Relaxed crystal structures

YAuF6 (P4/mmm), relaxed in r2SCAN:
{"group": "P4/mmm", "cell": {"a": 6.222, "c": 7.177}, "sites": [["Y", "2e", 0, 0.5, 0.5], ["Au", "2f", 0, 0.5, 0], ["F", "4k", 0.2696, 0.2696, 0.5], ["F", "8s", 0.3035, 0, 0.2066]]}

YAuF6 (P4/mnc), relaxed in r2SCAN:
{"group": "P4/mnc", "cell": {"a": 5.505, "c": 15.32}, "sites": [["Y", "4e", 0, 0, 0.1926], ["Au", "4c", 0, 0.5, 0], ["F", "8g", 0.6946, 0.1946, 0.25], ["F", "16i", 0.302, 0.1497, 0.0893]]}

YAuF6 (P42/m), relaxed in r2SCAN:
{"group": "P4_2/m", "cell": {"a": 6.652, "c": 7.415}, "sites": [["Y", "2e", 0, 0, 0.25], ["Au", "2c", 0.5, 0, 0.5], ["F", "4j", 0.0933, -0.1609, 0.5], ["F", "8k", 0.3249, 0.1094, 0.3167]]}

YAuF6 (C2/c), relaxed in r2SCAN:
{"group": "C2/c", "cell": {"a": 12.9, "b": 5.326, "c": 7.287, "beta": 92.13}, "sites": [["Y", "4e", 0, -0.0134, 0.25], ["Au", "4c", 0.25, 0.25, 0], ["F", "8f", 0.0537, -0.1962, -0.0052], ["F", "8f", 0.1582, 0.1959, 0.1989], ["F", "8f", 0.1335, 0.29, -0.1704]]}

YAuF6 (P4212), relaxed in r2SCAN:
{"group": "P42_12", "cell": {"a": 5.427, "c": 7.683}, "sites": [["Y", "2c", 0, 0.5, 0.3821], ["Au", "2a", 0, 0, 0], ["F", "4f", 0.3092, 0.3092, 0.5], ["F", "8g", 0.1664, 0.1884, 0.1794]]}

YAuF6 (Cmme), relaxed in r2SCAN:
{"group": "Cmme", "cell": {"a": 7.445, "b": 12.305, "c": 5.31}, "sites": [["Y", "4a", 0.25, 0, 0], ["Au", "4f", 0.25, 0.25, 0.5], ["F", "8m", 0, 0.0632, 0.1848], ["F", "16o", 0.173, 0.141, 0.7352]]}

YAuF6 (C2/m), relaxed in r2SCAN:
{"group": "C2/m", "cell": {"a": 5.812, "b": 15.624, "c": 5.724, "beta": 94.09}, "sites": [["Y", "4g", 0, 0.3171, 0], ["Au", "2a", 0, 0, 0], ["Au", "2d", 0, 0.5, 0.5], ["F", "8j", 0.1321, 0.4145, 0.3054], ["F", "8j", 0.1941, 0.2342, 0.7904], ["F", "8j", 0.2049, 0.0876, 0.1307]]}

YAuF6 (C2), relaxed in r2SCAN:
{"group": "C2", "cell": {"a": 7.383, "b": 7.357, "c": 8.125, "beta": 96.85}, "sites": [["Y", "4c", 0.2316, 0, 0.8641], ["Au", "4c", 0.2089, 0.4987, 0.68], ["F", "2a", 0, 0.0607, 0], ["F", "2a", 0, 0.442, 0], ["F", "4c", 0.0367, 0.9381, 0.3198], ["F", "4c", 0.0477, 0.5579, 0.3255], ["F", "4c", 0.1483, 0.243, 0.6769], ["F", "4c", 0.1906, 0.7507, 0.0011], ["F", "4c", 0.232, 0.2549, 0.3217]]}

YAuF6 (P21/c), relaxed in r2SCAN:
{"group": "P2_1/c", "cell": {"a": 5.204, "b": 5.202, "c": 16.063, "beta": 92.46}, "sites": [["Y", "4e", -0.2396, -0.2608, -0.1817], ["Au", "4e", 0.2715, 0.2347, -0.0882], ["F", "4e", 0.0763, -0.0814, -0.0865], ["F", "4e", -0.4119, 0.0388, -0.085], ["F", "4e", -0.5331, -0.4487, -0.0888], ["F", "4e", -0.045, -0.5705, -0.0899], ["F", "4e", -0.0596, 0.0537, -0.248], ["F", "4e", -0.44, -0.5648, -0.2526]]}

YAuF6 (C2/c), relaxed in r2SCAN:
{"group": "C2/c", "cell": {"a": 7.488, "b": 9.483, "c": 6.999, "beta": 110.32}, "sites": [["Y", "4e", 0, 0.6463, 0.25], ["Au", "4a", 0, 0, 0], ["F", "4b", 0, 0.5, 0], ["F", "4c", 0.25, 0.25, 0], ["F", "8f", 0.1136, 0.1835, 0.5842], ["F", "8f", 0.1959, 0.0691, 0.2409]]}

YAuF6 (P422), relaxed in r2SCAN:
{"group": "P422", "cell": {"a": 5.473, "c": 15.613}, "sites": [["Y", "1a", 0, 0, 0], ["Y", "2g", 0, 0, 0.3728], ["Y", "1d", 0.5, 0.5, 0.5], ["Au", "4i", 0, 0.5, 0.1728], ["F", "8p", 0.3042, 0.1563, 0.0815], ["F", "8p", 0.3054, 0.1548, 0.2584], ["F", "8p", 0.2044, 0.3046, 0.4188]]}

YAuF6 (P4/mnc), relaxed in r2SCAN+rVV10:
{"group": "P4/mnc", "cell": {"a": 5.455, "c": 15.213}, "sites": [["Y", "4e", 0, 0, 0.1925], ["Au", "4c", 0, 0.5, 0], ["F", "8g", 0.6882, 0.1882, 0.25], ["F", "16i", 0.3026, 0.1549, 0.0897]]}

YAuF6 (P4/ncc), relaxed in r2SCAN+rVV10:
{"group": "P4/ncc", "origin": 2, "cell": {"a": 5.174, "c": 15.663}, "sites": [["Y", "4c", 0.25, 0.25, 0.1804], ["Au", "4c", 0.25, 0.25, 0.4145], ["F", "8f", 0.0631, 0.9369, 0.25], ["F", "16g", 0.0579, 0.5706, 0.415]]}

YAuF6 (P4/ncc), relaxed in r2SCAN:
{"group": "P4/ncc", "origin": 2, "cell": {"a": 5.201, "c": 16.041}, "sites": [["Y", "4c", 0.25, 0.25, 0.1817], ["Au", "4c", 0.25, 0.25, 0.412], ["F", "8f", 0.0598, 0.9402, 0.25], ["F", "16g", 0.0549, 0.5667, 0.4126]]}

YAuF6 (I4/m), relaxed in r2SCAN:
{"group": "I4/m", "cell": {"a": 5.293, "c": 31.821}, "sites": [["Y", "4e", 0, 0, 0.0935], ["Y", "4e", 0, 0, 0.3423], ["Au", "4c", 0, 0.5, 0], ["Au", "4e", 0, 0, 0.2054], ["F", "16i", 0.3068, 0.1631, 0.0439], ["F", "16i", 0.1907, 0.3089, 0.1249], ["F", "16i", 0.3085, 0.198, 0.2056]]}

YAuF6 (Pna21), relaxed in r2SCAN:
{"group": "Pna2_1", "cell": {"a": 13.971, "b": 5.896, "c": 5.955}, "sites": [["Y", "4a", 0.2144, 0.0707, 0], ["Au", "4a", 0.016, 0.759, 0.338], ["F", "4a", 0.0681, 0.2673, 0.0949], ["F", "4a", 0.0879, 0.0726, 0.7053], ["F", "4a", 0.0923, 0.7956, 0.0692], ["F", "4a", 0.1151, 0.5864, 0.4879], ["F", "4a", 0.2409, 0.3534, 0.7769], ["F", "4a", 0.2459, 0.3195, 0.2585]]}

YAuF6 (Pna21), relaxed in r2SCAN+rVV10:
{"group": "Pna2_1", "cell": {"a": 13.732, "b": 5.834, "c": 5.929}, "sites": [["Y", "4a", 0.2128, 0.0561, 0], ["Au", "4a", 0.0159, 0.7515, 0.337], ["F", "4a", 0.0667, 0.2551, 0.1014], ["F", "4a", 0.087, 0.0685, 0.7038], ["F", "4a", 0.0907, 0.7714, 0.0613], ["F", "4a", 0.1133, 0.5681, 0.4889], ["F", "4a", 0.2434, 0.3428, 0.7815], ["F", "4a", 0.2467, 0.3065, 0.257]]}

YAuF6 (C2/m), relaxed in r2SCAN+rVV10:
{"group": "C2/m", "cell": {"a": 8.324, "b": 10.219, "c": 5.32, "beta": 106.77}, "sites": [["Y", "4g", 0, 0.1823, 0], ["Au", "4i", 0.3074, 0, 0.5836], ["F", "4e", 0.25, 0.25, 0], ["F", "4i", 0.1321, 0, 0.9384], ["F", "8j", 0.0255, 0.3699, 0.2617], ["F", "8j", 0.1447, 0.1342, 0.43]]}
